Relaxed point defects in ZnMg2O3 (Immm)

Each is one defect in a periodic cell, named by the atoms that it adds and removes. Nearby atoms may have rearranged, and its site needn't be the most stable one. Unless it was free, the lattice is the bulk crystal's, which may come from another functional.

O in place of one Zn atom (Mg32O49Zn15, charge +2), loosely relaxed in r2SCAN:
96
Lattice="5.9835 0 -8.4463 5.9835 0 8.4463 5.9835 -8.9629 0" pbc="T T T"
Mg 10.485 -7.501 -6.334
O 8.973 -6.022 -6.34
Zn 7.483 -4.481 -6.322
Zn 10.475 -4.5 -6.334
O 8.962 -2.964 -6.343
Mg 7.46 -1.47 -6.343
O 5.971 -0.014 -6.13
Zn 8.961 -8.955 -4.193
Zn 11.973 -8.954 -4.161
O 10.459 -7.441 -4.201
O 13.462 -7.436 -4.209
Mg 8.973 -5.967 -4.217
Mg 11.96 -5.973 -4.227
O 7.475 -4.476 -4.218
O 10.471 -4.476 -4.229
Mg 5.985 -2.997 -4.206
Mg 8.968 -3.003 -4.233
O 4.474 -1.539 -4.175
O 7.484 -1.531 -4.2
Mg 10.479 -1.468 -2.235
O 11.968 -8.961 -2.127
Mg 7.454 -7.494 -2.061
Mg 10.45 -7.467 -2.098
Mg 13.457 -7.461 -2.121
O 5.973 -6.033 -2.112
O 8.976 -5.99 -2.119
O 11.965 -5.994 -2.111
Zn 7.464 -4.509 -2.112
Zn 10.467 -4.476 -2.118
O 5.989 -2.964 -2.1
O 9.008 -2.918 -2.07
O 11.952 -2.919 -2.09
Mg 4.469 -1.494 -2.091
Mg 7.485 -1.497 -2.102
O 2.978 -0.003 -2.101
O 8.99 -0.012 -2.078
Zn 11.897 -8.96 0.001
Zn 8.854 -8.931 0.001
Zn 14.822 -8.878 0
O 16.403 -7.47 0.001
O 7.547 -7.371 0.001
O 10.492 -7.42 0.001
O 13.435 -7.424 0.001
Mg 5.998 -6.044 -0.001
Mg 8.981 -5.973 0
Mg 11.954 -5.962 -0.001
Mg 14.932 -5.942 -0.001
O 4.481 -4.515 -0.001
O 7.458 -4.495 0.001
O 13.468 -4.498 0
O 10.471 -4.414 -0.001
Mg 8.876 -3.091 0
Mg 12.049 -3.053 -0.001
Mg 3.022 -3.025 0
Mg 5.968 -3.019 -0.001
O 1.521 -1.574 -0.001
O 4.49 -1.536 0.001
O 7.512 -1.533 0
O 10.635 -1.331 0
O 11.587 -0.371 -0.001
O 11.969 -8.962 2.128
Mg 7.454 -7.495 2.063
Mg 10.45 -7.467 2.1
Mg 13.458 -7.461 2.122
O 5.973 -6.033 2.111
O 8.976 -5.99 2.118
O 11.966 -5.994 2.109
Zn 7.464 -4.509 2.113
Zn 10.467 -4.476 2.116
O 5.989 -2.965 2.099
O 9.007 -2.92 2.07
O 11.951 -2.92 2.088
Mg 4.469 -1.495 2.092
Mg 7.485 -1.497 2.103
O 2.978 -0.003 2.103
O 8.99 -0.012 2.079
Mg 10.479 -1.469 2.236
Zn 8.961 -8.954 4.194
Zn 11.972 -8.954 4.162
O 10.46 -7.44 4.203
O 13.464 -7.437 4.211
Mg 8.973 -5.969 4.216
Mg 11.96 -5.973 4.226
O 7.475 -4.475 4.22
O 10.471 -4.476 4.227
Mg 5.985 -2.997 4.205
Mg 8.969 -3.004 4.232
O 4.476 -1.539 4.176
O 7.485 -1.531 4.201
O 5.973 -0.014 6.131
Mg 10.485 -7.5 6.334
O 8.972 -6.021 6.34
Zn 7.483 -4.48 6.324
Zn 10.475 -4.498 6.333
O 8.963 -2.964 6.344
Mg 7.46 -1.469 6.344

O in place of one Zn atom (Mg32O49Zn15, charge -2), loosely relaxed in r2SCAN:
96
Lattice="5.9835 0 -8.4463 5.9835 0 8.4463 5.9835 -8.9629 0" pbc="T T T"
Mg 10.521 -7.522 -6.433
Mg 7.452 -1.448 -6.375
O 8.966 -5.988 -6.316
Zn 7.499 -4.477 -6.307
O 8.995 -2.952 -6.323
O 12 -8.953 -6.168
Zn 8.985 -8.953 -4.225
Zn 11.97 -8.958 -4.208
O 10.464 -7.407 -4.205
O 13.48 -7.394 -4.216
Mg 8.988 -5.973 -4.218
Mg 11.965 -5.976 -4.231
O 7.484 -4.477 -4.212
O 10.485 -4.475 -4.218
Mg 5.995 -2.978 -4.226
Mg 8.99 -2.981 -4.217
O 7.506 -1.553 -4.208
O 4.486 -1.549 -4.217
O 8.985 -8.961 -2.115
O 11.972 -8.955 -2.118
O 14.936 -8.946 -2.143
Mg 7.442 -7.507 -2.069
Mg 10.457 -7.471 -2.108
Mg 13.467 -7.453 -2.142
O 5.99 -5.997 -2.119
O 8.98 -6.004 -2.116
O 11.968 -6.014 -2.113
Zn 4.498 -4.486 -2.111
Zn 7.482 -4.494 -2.119
Zn 10.476 -4.458 -2.1
O 8.971 -2.955 -2.115
O 12.003 -2.967 -2.128
O 5.997 -2.933 -2.109
Mg 4.483 -1.482 -2.113
Mg 7.501 -1.479 -2.12
Mg 10.535 -1.423 -2.036
Zn 8.794 -8.956 0
Zn 11.909 -8.958 0
Zn 14.841 -8.808 0
O 10.485 -7.438 0
O 13.43 -7.404 0
O 7.555 -7.347 0
O 16.373 -7.201 0.001
Mg 5.993 -6.016 0.001
Mg 8.99 -5.986 0
Mg 11.962 -5.982 0
Mg 14.955 -5.897 0
O 10.478 -4.553 0
O 7.454 -4.481 0
O 13.485 -4.51 0
O 4.502 -4.415 0
Mg 8.885 -3.088 0
Mg 12.124 -3.052 0
Mg 3.044 -2.978 0
Mg 5.982 -2.982 0.001
O 10.496 -2.052 -0.004
O 1.596 -1.631 0
O 4.52 -1.518 0
O 7.502 -1.522 0
O 10.645 -0.562 0.003
Mg 10.535 -1.421 2.034
O 8.985 -8.961 2.115
O 11.972 -8.955 2.118
O 14.935 -8.945 2.145
Mg 7.442 -7.507 2.068
Mg 10.457 -7.47 2.107
Mg 13.467 -7.452 2.142
O 5.99 -5.997 2.12
O 8.981 -6.004 2.116
O 11.968 -6.014 2.114
Zn 4.498 -4.486 2.112
Zn 7.482 -4.493 2.119
Zn 10.476 -4.457 2.1
O 8.972 -2.953 2.114
O 12.002 -2.965 2.127
O 5.998 -2.933 2.11
Mg 4.483 -1.482 2.113
Mg 7.501 -1.479 2.12
Zn 8.985 -8.953 4.225
Zn 11.969 -8.958 4.208
O 10.463 -7.407 4.205
O 13.479 -7.393 4.215
Mg 8.989 -5.972 4.218
Mg 11.964 -5.976 4.232
O 7.485 -4.478 4.211
O 10.485 -4.475 4.218
Mg 5.995 -2.978 4.226
Mg 8.99 -2.981 4.217
O 7.506 -1.554 4.208
O 4.486 -1.549 4.217
O 12 -8.954 6.17
O 8.966 -5.988 6.317
Zn 7.5 -4.477 6.306
O 8.995 -2.952 6.324
Mg 10.521 -7.523 6.434
Mg 7.452 -1.449 6.374

O in place of one Zn atom (Mg32O49Zn15, charge -4), loosely relaxed in r2SCAN:
96
Lattice="5.9835 0 -8.4463 5.9835 0 8.4463 5.9835 -8.9629 0" pbc="T T T"
O 11.874 -8.094 -7.666
O 9.013 -6.028 -6.348
O 8.978 -2.973 -6.328
Mg 10.622 -7.561 -6.191
Mg 7.464 -1.552 -6.22
O 6.01 -0.294 -5.757
Mg 9.009 -5.965 -4.273
O 7.496 -4.509 -4.255
O 10.491 -4.461 -4.255
Zn 8.934 -0.049 -4.251
O 10.476 -7.389 -4.162
O 13.465 -7.39 -4.168
Mg 11.976 -5.955 -4.163
Mg 5.989 -3.011 -4.161
Mg 9.007 -3.032 -4.208
Zn 3.046 -0.046 -4.244
O 4.424 -1.665 -4.113
O 7.559 -1.677 -4.1
Zn 5.994 -0.031 -3.957
Mg 7.511 -7.451 -2.276
O 5.989 -6.003 -2.255
O 9.046 -5.923 -2.242
O 11.978 -2.958 -2.163
O 2.968 -0.018 -2.236
O 9.016 -0.025 -2.231
O 11.97 -5.99 -2.11
Zn 7.484 -4.527 -2.096
Zn 10.494 -4.477 -2.129
O 5.985 -3 -2.104
O 9.024 -2.976 -2.104
Mg 10.507 -1.487 -2.145
Mg 10.401 -7.488 -2.018
Mg 13.55 -7.481 -2.022
Mg 4.428 -1.498 -2.028
Mg 7.552 -1.506 -2.028
O 5.992 -0.015 -2.049
O 7.73 -7.118 -0.386
O 16.146 -7.102 -0.445
Zn 7.467 -8.876 0
O 10.552 -7.352 -0.002
O 13.389 -7.355 -0.001
Mg 5.952 -6.243 -0.047
Mg 11.969 -5.967 -0.002
Mg 9.076 -5.916 -0.007
Mg 14.845 -5.888 -0.003
O 4.471 -4.453 -0.007
O 7.506 -4.455 -0.008
O 10.495 -4.477 0.008
O 13.438 -4.468 0.005
Mg 3.029 -2.963 -0.003
Mg 5.992 -3.027 -0.008
Mg 8.955 -2.973 -0.001
Mg 11.963 -3.005 0.005
O 1.499 -1.734 -0.006
O 10.468 -1.71 -0.004
O 4.55 -1.609 -0.004
O 7.44 -1.603 -0.004
Zn 5.981 -0.003 0.014
Zn 16.132 -8.854 0.068
Mg 10.401 -7.52 2.014
Mg 13.526 -7.508 2.017
Mg 4.451 -1.474 2.026
Mg 7.524 -1.482 2.024
O 8.946 -6.031 2.095
O 11.971 -6.005 2.098
Zn 4.52 -4.503 2.069
Zn 7.462 -4.508 2.063
Zn 10.473 -4.497 2.115
Zn 13.467 -4.492 2.11
O 5.988 -2.95 2.094
O 8.991 -2.968 2.116
O 11.975 -3.016 2.148
O 5.991 -0.01 2.096
O 9.076 -0.014 2.128
Mg 7.33 -7.576 2.218
O 5.988 -5.958 2.212
Mg 10.528 -1.546 2.214
O 2.905 -0.02 2.153
O 10.462 -7.412 4.128
O 13.485 -7.414 4.126
Mg 11.971 -5.976 4.137
Mg 5.989 -2.989 4.149
Mg 8.946 -5.966 4.163
O 7.467 -4.453 4.179
O 10.466 -4.506 4.188
Mg 8.961 -3.03 4.226
O 4.505 -1.569 4.171
O 7.48 -1.565 4.157
Zn 5.984 -0.014 4.151
Mg 10.47 -7.466 6.157
O 8.897 -5.903 6.179
O 6.004 -0.008 6.18
Zn 7.473 -4.468 6.307
Zn 10.466 -4.537 6.342
O 8.946 -2.966 6.336
Mg 7.477 -1.493 6.275

O in place of one Zn atom (Mg32O49Zn15, charge -1, atomic moments summing to 0.9 μB), loosely relaxed in r2SCAN:
96
Lattice="5.9835 0 -8.4463 5.9835 0 8.4463 5.9835 -8.9629 0" pbc="T T T"
Mg 10.512 -7.519 -6.394
Mg 7.449 -1.459 -6.373
O 8.965 -6 -6.317
Zn 7.504 -4.483 -6.298
O 9 -2.961 -6.324
O 5.984 -0.014 -6.193
Zn 8.98 -8.952 -4.205
Zn 11.977 -8.952 -4.207
O 10.45 -7.416 -4.201
O 13.466 -7.393 -4.221
Mg 8.985 -5.969 -4.215
Mg 11.959 -5.97 -4.23
O 7.491 -4.485 -4.191
O 10.483 -4.471 -4.217
Mg 6.006 -2.995 -4.196
Mg 8.983 -2.99 -4.23
O 4.48 -1.554 -4.177
O 7.505 -1.551 -4.2
O 14.924 -8.933 -2.154
Mg 10.493 -1.422 -2.215
O 8.972 -8.959 -2.1
O 11.964 -8.953 -2.118
Mg 7.451 -7.492 -2.056
Mg 10.454 -7.47 -2.096
Mg 13.454 -7.449 -2.142
O 5.98 -6.013 -2.116
O 8.981 -5.996 -2.113
O 11.962 -6.003 -2.112
Zn 4.494 -4.483 -2.108
Zn 7.482 -4.496 -2.106
Zn 10.478 -4.463 -2.101
O 6.005 -2.939 -2.099
O 9.012 -2.915 -2.095
O 11.963 -2.923 -2.1
Mg 4.479 -1.483 -2.09
Mg 7.497 -1.471 -2.109
O 10.808 -0.617 -0.288
Zn 8.79 -8.959 0.006
Zn 11.913 -8.959 -0.006
Zn 14.894 -8.786 -0.025
O 10.484 -7.428 0.003
O 13.426 -7.409 -0.005
O 7.548 -7.35 0.003
O 16.347 -7.265 -0.008
Mg 5.99 -6.028 -0.004
Mg 8.989 -5.978 0.005
Mg 11.954 -5.972 0.003
Mg 14.94 -5.907 -0.001
O 7.473 -4.471 -0.002
O 10.478 -4.505 0.011
O 13.476 -4.513 0.003
O 4.5 -4.449 0
Mg 8.913 -3.064 -0.004
Mg 12.106 -3.053 0.022
Mg 3.036 -2.991 0.005
Mg 5.993 -2.991 0
O 1.586 -1.636 0.011
O 4.526 -1.533 0.003
O 7.536 -1.504 -0.004
O 10.512 -1.89 0.21
O 8.979 -8.962 2.108
O 11.981 -8.957 2.112
Mg 7.431 -7.512 2.063
Mg 10.455 -7.47 2.1
Mg 13.473 -7.46 2.122
O 5.977 -6.01 2.109
O 8.979 -6.001 2.118
O 11.973 -6.021 2.117
Zn 4.498 -4.486 2.112
Zn 7.482 -4.496 2.115
Zn 10.488 -4.482 2.12
O 8.987 -2.961 2.122
O 6.007 -2.939 2.102
Mg 4.485 -1.486 2.095
Mg 7.511 -1.484 2.101
O 8.994 -0.008 2.082
O 12.01 -2.987 2.164
Mg 10.53 -1.471 2.218
Zn 8.952 -8.944 4.194
Zn 11.983 -8.945 4.173
O 10.463 -7.417 4.203
O 13.475 -7.418 4.214
Mg 8.977 -5.965 4.215
Mg 11.965 -5.975 4.229
O 7.475 -4.468 4.223
O 10.484 -4.48 4.235
Mg 5.998 -2.982 4.212
Mg 8.978 -2.994 4.235
O 4.49 -1.54 4.184
O 7.5 -1.532 4.208
O 11.982 -8.946 6.158
O 8.96 -5.988 6.316
Zn 7.487 -4.47 6.322
O 8.984 -2.955 6.33
Mg 10.485 -7.485 6.368
Mg 7.455 -1.455 6.394

O in place of one Zn atom (Mg32O49Zn15, charge -3, atomic moments summing to 0.9 μB), loosely relaxed in r2SCAN:
96
Lattice="5.9835 0 -8.4463 5.9835 0 8.4463 5.9835 -8.9629 0" pbc="T T T"
O 11.167 -8.958 -7.241
Mg 10.464 -7.414 -6.383
Zn 7.506 -4.473 -6.36
Mg 7.634 -1.496 -6.372
O 8.984 -5.999 -6.348
O 9.033 -2.961 -6.346
O 6.54 -0.013 -5.86
O 10.497 -7.401 -4.255
O 7.515 -4.5 -4.265
O 10.508 -4.495 -4.252
O 4.517 -1.567 -4.256
Mg 9.005 -5.978 -4.243
Mg 12.015 -5.994 -4.235
Mg 6.038 -2.97 -4.236
Mg 9.029 -3.013 -4.227
Zn 8.942 -0.003 -4.239
Zn 11.949 -8.961 -4.098
O 13.561 -7.328 -4.134
O 7.584 -1.638 -4.131
O 3.017 0.001 -2.264
O 6.033 -5.981 -2.163
O 8.987 -3.035 -2.155
O 12.014 -2.978 -2.162
O 11.998 -8.962 -2.125
O 15.006 -8.961 -2.13
Mg 7.556 -7.48 -2.132
Mg 10.455 -7.509 -2.057
Mg 13.519 -7.462 -2.089
O 9.012 -6.023 -2.139
O 11.983 -6.007 -2.134
Zn 4.524 -4.465 -2.124
Zn 7.503 -4.492 -2.144
Zn 10.502 -4.496 -2.116
O 6.006 -2.955 -2.135
Mg 4.474 -1.454 -2.062
Mg 7.537 -1.498 -2.09
Mg 10.502 -1.513 -2.137
O 16.342 -7.203 -0.172
O 10.364 -1.76 -0.173
Zn 0.486 -0.002 -0.132
Zn 11.901 -8.956 -0.008
O 10.581 -7.363 -0.018
O 13.48 -7.408 -0.022
O 7.468 -7.304 -0.03
Mg 9.022 -6.05 -0.021
Mg 5.968 -5.97 -0.036
Mg 11.994 -5.97 -0.019
Mg 14.938 -5.902 -0.043
O 7.49 -4.482 -0.015
O 10.485 -4.528 -0.008
O 13.474 -4.483 -0.017
O 4.506 -4.43 -0.012
Mg 8.953 -3.056 -0.039
Mg 6.016 -2.988 -0.02
Mg 11.955 -2.997 -0.035
Mg 3.043 -2.914 -0.024
O 1.487 -1.661 -0.032
O 4.601 -1.597 -0.022
O 7.499 -1.547 -0.023
Zn 9.243 -0.002 0.025
Mg 10.489 -7.517 2.046
Mg 4.508 -1.445 2.042
Mg 7.625 -7.478 2.078
Mg 13.467 -7.487 2.069
O 6.009 -6.015 2.098
O 9.023 -6.005 2.102
O 12 -6.014 2.102
Zn 4.524 -4.475 2.082
Zn 7.492 -4.495 2.086
Zn 10.509 -4.498 2.085
O 6.013 -2.951 2.102
O 8.987 -2.972 2.099
O 12.001 -2.956 2.098
Mg 10.475 -1.551 2.065
Mg 7.486 -1.481 2.066
O 6.007 -0.001 2.107
O 3.128 -0.001 2.226
O 8.859 -0.002 2.15
O 10.534 -7.397 4.232
O 13.472 -7.401 4.2
Mg 9.027 -5.951 4.218
Mg 12.002 -5.966 4.194
O 7.511 -4.466 4.18
O 10.509 -4.469 4.194
Mg 6.018 -2.999 4.194
Mg 9.006 -2.988 4.201
O 4.553 -1.567 4.229
O 7.488 -1.565 4.197
Zn 5.997 0 4.199
Zn 8.992 -0.005 4.181
Mg 10.503 -7.448 6.311
O 8.983 -5.924 6.287
Zn 7.493 -4.468 6.301
O 9.013 -2.944 6.305
Mg 7.56 -1.485 6.313
O 6.036 -0.002 6.314

Mg in place of one O atom (Mg33O47Zn16, charge +2), loosely relaxed in r2SCAN:
96
Lattice="5.9835 0 -8.4463 5.9835 0 8.4463 5.9835 -8.9629 0" pbc="T T T"
O 11.967 -8.95 -6.335
Mg 10.436 -7.53 -6.331
O 8.906 -6.125 -6.329
O 8.923 -2.881 -6.33
Mg 7.47 -1.472 -6.333
Zn 9.868 -4.5 -6.11
O 7.488 -4.491 -4.261
Zn 11.962 -8.96 -4.208
O 10.473 -7.424 -4.219
O 13.455 -7.424 -4.219
Mg 8.939 -6.039 -4.159
Mg 11.965 -5.979 -4.151
O 10.443 -4.484 -4.203
Mg 5.982 -2.985 -4.215
Mg 8.939 -2.944 -4.156
O 4.498 -1.531 -4.208
O 7.463 -1.532 -4.208
Zn 8.969 -0.022 -4.235
Mg 7.505 -7.546 -2.158
O 5.987 -6.034 -2.198
Mg 10.474 -7.496 -2.097
Mg 13.459 -7.497 -2.098
O 8.952 -6.015 -2.09
O 11.965 -6.009 -2.095
Zn 7.487 -4.479 -2.128
Zn 10.466 -4.48 -2.082
Zn 13.466 -4.491 -2.084
O 5.982 -2.98 -2.115
O 8.954 -2.969 -2.087
O 11.969 -2.982 -2.112
Mg 4.485 -1.466 -2.116
Mg 7.481 -1.465 -2.117
Mg 10.479 -1.5 -2.11
O 2.996 -0.016 -2.124
O 5.983 -0.007 -2.105
O 8.972 -0.016 -2.125
Mg 5.986 -6.182 -0.29
Mg 5.986 -2.865 -0.082
Zn 11.973 -8.949 -0.001
O 7.484 -7.463 -0.02
O 16.456 -7.461 -0.02
O 10.477 -7.448 -0.008
O 13.466 -7.447 -0.009
Mg 8.983 -6.014 0.001
Mg 11.97 -6.001 -0.008
Mg 14.957 -6.013 0
O 10.456 -4.493 0.04
O 13.483 -4.494 0.037
Mg 2.987 -2.98 0
Mg 8.984 -2.98 0
Mg 11.97 -2.99 -0.015
O 1.493 -1.545 -0.01
O 4.479 -1.535 -0.018
O 7.495 -1.533 -0.018
O 10.48 -1.546 -0.01
Zn 11.968 -0.059 -0.007
Zn 3.005 -0.024 -0.009
Zn 8.977 -0.023 -0.011
O 4.562 -4.528 0.112
O 7.414 -4.526 0.109
Mg 5.992 -4.705 1.551
Mg 7.516 -7.532 2.114
Mg 10.492 -7.531 2.111
Mg 13.444 -7.529 2.11
O 9.047 -6.13 2.117
O 11.967 -6.051 2.11
Zn 10.625 -4.489 2.107
Zn 13.314 -4.492 2.104
O 5.983 -2.887 2.096
O 9.027 -2.879 2.117
O 11.968 -2.929 2.111
Mg 4.494 -1.486 2.113
Mg 7.474 -1.486 2.112
Mg 10.481 -1.472 2.114
O 2.995 -0.024 2.107
O 5.984 -0.01 2.109
O 8.974 -0.023 2.107
Zn 8.09 -4.503 2.334
O 10.477 -7.47 4.224
O 13.458 -7.464 4.224
Mg 11.967 -6.009 4.21
O 7.508 -4.487 4.241
O 10.46 -4.493 4.186
Mg 5.983 -2.996 4.202
O 4.479 -1.552 4.236
O 7.487 -1.557 4.236
Zn 5.989 -0.038 4.224
Zn 8.967 -0.022 4.211
Mg 9.012 -6.045 4.287
Mg 9.01 -2.946 4.292
Mg 10.45 -7.548 6.289
Zn 10.467 -4.489 6.316
Mg 7.475 -1.502 6.337
O 5.987 -0.018 6.334
O 9.001 -6.02 6.356
O 8.998 -2.976 6.36

Mg in place of one O atom (Mg33O47Zn16, charge +4), loosely relaxed in r2SCAN:
96
Lattice="5.9835 0 -8.4463 5.9835 0 8.4463 5.9835 -8.9629 0" pbc="T T T"
O 11.971 -8.875 -6.337
Mg 10.33 -7.657 -6.337
O 8.94 -6.207 -6.336
Zn 9.658 -4.477 -6.334
O 8.897 -2.8 -6.335
Mg 7.457 -1.452 -6.335
O 10.615 -4.593 -4.594
O 10.51 -7.408 -4.255
O 13.425 -7.406 -4.254
O 7.518 -4.479 -4.302
Mg 8.968 -6.043 -4.225
Mg 5.986 -2.956 -4.21
Mg 8.942 -2.915 -4.218
O 4.511 -1.515 -4.196
O 7.46 -1.514 -4.195
Zn 5.985 -0.004 -4.195
Zn 8.996 -0.023 -4.204
Mg 11.967 -6.028 -3.98
O 5.983 -5.977 -2.177
Zn 7.492 -4.48 -2.212
O 8.976 -8.959 -2.113
O 14.96 -8.958 -2.113
Mg 7.488 -7.517 -2.145
Mg 10.464 -7.518 -2.082
Mg 13.471 -7.518 -2.082
O 8.976 -5.97 -2.112
O 5.986 -3.033 -2.079
O 8.977 -3.017 -2.113
O 11.967 -3.033 -2.144
Mg 4.495 -1.475 -2.106
Mg 7.475 -1.474 -2.106
Mg 10.479 -1.475 -2.12
O 5.984 -0.001 -2.105
O 11.969 -5.978 -2.046
Zn 10.461 -4.48 -2.011
Zn 13.475 -4.475 -2.012
Mg 5.984 -6.028 -0.243
O 10.465 -7.451 -0.014
O 13.466 -7.452 -0.015
O 7.441 -7.406 0.028
O 16.494 -7.407 0.027
Mg 8.983 -6.04 0.002
Mg 11.966 -6.021 0.015
Mg 14.951 -6.043 0
Mg 11.967 -2.957 -0.013
Mg 2.957 -2.916 -0.005
Mg 5.983 -2.916 0.02
Mg 9.012 -2.916 -0.008
O 4.469 -1.551 -0.039
O 7.497 -1.55 -0.039
O 1.475 -1.515 -0.031
O 10.493 -1.515 -0.031
Zn 3.011 -0.025 -0.014
Zn 5.978 -0.011 0
Zn 8.958 -0.024 -0.022
O 10.436 -4.479 0.078
O 13.5 -4.48 0.077
O 4.633 -4.594 0.373
O 7.337 -4.59 0.366
O 11.965 -8.932 2.11
Mg 7.626 -7.653 2.111
Mg 10.501 -7.531 2.111
Mg 13.431 -7.534 2.109
O 9.012 -6.199 2.112
O 11.967 -6.044 2.111
Mg 5.978 -4.514 2.113
Zn 8.284 -4.475 2.112
Zn 10.682 -4.466 2.115
Zn 13.247 -4.466 2.111
O 11.967 -2.886 2.112
O 9.058 -2.798 2.111
O 5.987 -2.703 2.111
Mg 4.488 -1.447 2.111
Mg 7.48 -1.443 2.11
Mg 10.499 -1.449 2.11
O 3.022 -0.05 2.113
O 8.948 -0.051 2.108
O 7.335 -4.592 3.854
O 10.436 -4.479 4.148
O 10.471 -7.451 4.235
O 13.469 -7.451 4.234
Mg 8.985 -6.042 4.22
Mg 11.968 -6.019 4.208
Mg 5.984 -2.918 4.204
Mg 9.014 -2.915 4.23
Zn 5.991 -0.01 4.219
Zn 8.956 -0.026 4.235
O 7.499 -1.553 4.259
O 4.473 -1.549 4.26
Zn 10.461 -4.474 6.235
Mg 10.465 -7.516 6.301
O 8.975 -5.968 6.334
O 8.976 -3.015 6.336
Mg 7.474 -1.475 6.326
O 5.985 0 6.323
Zn 5.985 -0.004 8.413

Mg in place of one O atom (Mg33O47Zn16, charge -2, atomic moments summing to 1.2 μB), relaxed in r2SCAN:
96
Lattice="5.9835 0 -8.4463 5.9835 0 8.4463 5.9835 -8.9629 0" pbc="T T T"
Mg 10.408 -7.519 -6.313
O 8.941 -6.017 -6.34
O 8.94 -2.948 -6.34
Mg 7.474 -1.495 -6.341
O 5.988 -0.026 -6.341
Mg 8.98 -5.976 -4.26
Mg 5.961 -2.992 -4.265
Mg 8.98 -2.991 -4.261
Zn 11.974 -8.961 -4.234
Zn 14.937 -8.962 -4.236
O 10.444 -7.473 -4.211
O 13.456 -7.434 -4.217
Mg 11.926 -6 -4.216
O 7.471 -4.484 -4.214
O 10.468 -4.483 -4.23
O 4.503 -1.491 -4.212
O 7.472 -1.53 -4.244
O 5.935 -6.07 -2.202
O 9.01 -6.074 -2.199
Mg 7.469 -4.483 -2.201
O 5.935 -2.897 -2.202
O 9.009 -2.894 -2.2
O 11.967 -8.954 -2.128
O 14.946 -8.952 -2.128
Mg 7.472 -7.466 -2.129
Mg 10.473 -7.496 -2.147
Mg 13.457 -7.473 -2.124
O 11.963 -6.033 -2.127
Zn 4.524 -4.484 -2.102
Zn 10.415 -4.483 -2.097
Zn 13.454 -4.483 -2.112
O 11.961 -2.933 -2.127
Mg 4.475 -1.473 -2.148
Mg 7.472 -1.5 -2.129
Mg 10.471 -1.47 -2.148
O 2.98 -0.015 -2.128
Zn 11.983 -8.929 -0.013
Zn 14.934 -8.926 -0.012
O 7.473 -7.576 -0.019
O 10.53 -7.477 -0.029
O 16.387 -7.47 -0.027
O 13.458 -7.388 -0.015
Mg 5.848 -6.11 -0.008
Mg 9.099 -6.124 -0.006
Mg 11.992 -5.956 0.001
Mg 14.921 -5.955 -0.002
O 4.352 -4.483 -0.018
O 10.596 -4.484 -0.017
O 13.457 -4.483 -0.029
Mg 2.955 -3.011 -0.002
Mg 11.991 -3.011 0
Mg 5.846 -2.857 -0.007
Mg 9.099 -2.843 -0.006
O 1.491 -1.579 -0.017
O 4.421 -1.496 -0.027
O 10.529 -1.49 -0.03
O 7.473 -1.392 -0.018
Zn 2.967 -0.044 -0.016
Zn 7.482 -4.487 0.151
O 11.972 -8.94 2.107
O 14.945 -8.932 2.107
Mg 10.527 -7.526 2.132
Mg 13.458 -7.47 2.106
Mg 7.473 -7.44 2.093
O 11.991 -6.024 2.105
Zn 4.617 -4.484 2.064
Zn 10.278 -4.482 2.055
Zn 13.446 -4.482 2.112
O 11.992 -2.942 2.104
Mg 7.474 -1.527 2.093
Mg 4.424 -1.447 2.132
Mg 10.528 -1.439 2.131
O 2.977 -0.034 2.105
O 5.825 -6.193 2.194
O 9.122 -6.211 2.188
O 5.825 -2.771 2.194
O 9.124 -2.755 2.188
Zn 7.448 -4.483 2.307
O 10.486 -7.476 4.234
O 13.457 -7.437 4.203
Mg 9 -6.001 4.222
Mg 11.944 -5.975 4.181
O 10.455 -4.483 4.208
Mg 5.942 -2.967 4.229
Mg 9.001 -2.966 4.222
O 4.46 -1.494 4.234
O 7.472 -1.533 4.229
Zn 5.993 -0.008 4.213
Zn 8.955 -0.009 4.214
O 7.469 -4.483 4.278
Mg 10.457 -7.494 6.297
O 8.966 -6.03 6.317
O 8.967 -2.936 6.317
Mg 7.473 -1.495 6.322
O 5.984 -0.013 6.317
Zn 5.997 -0.04 8.429
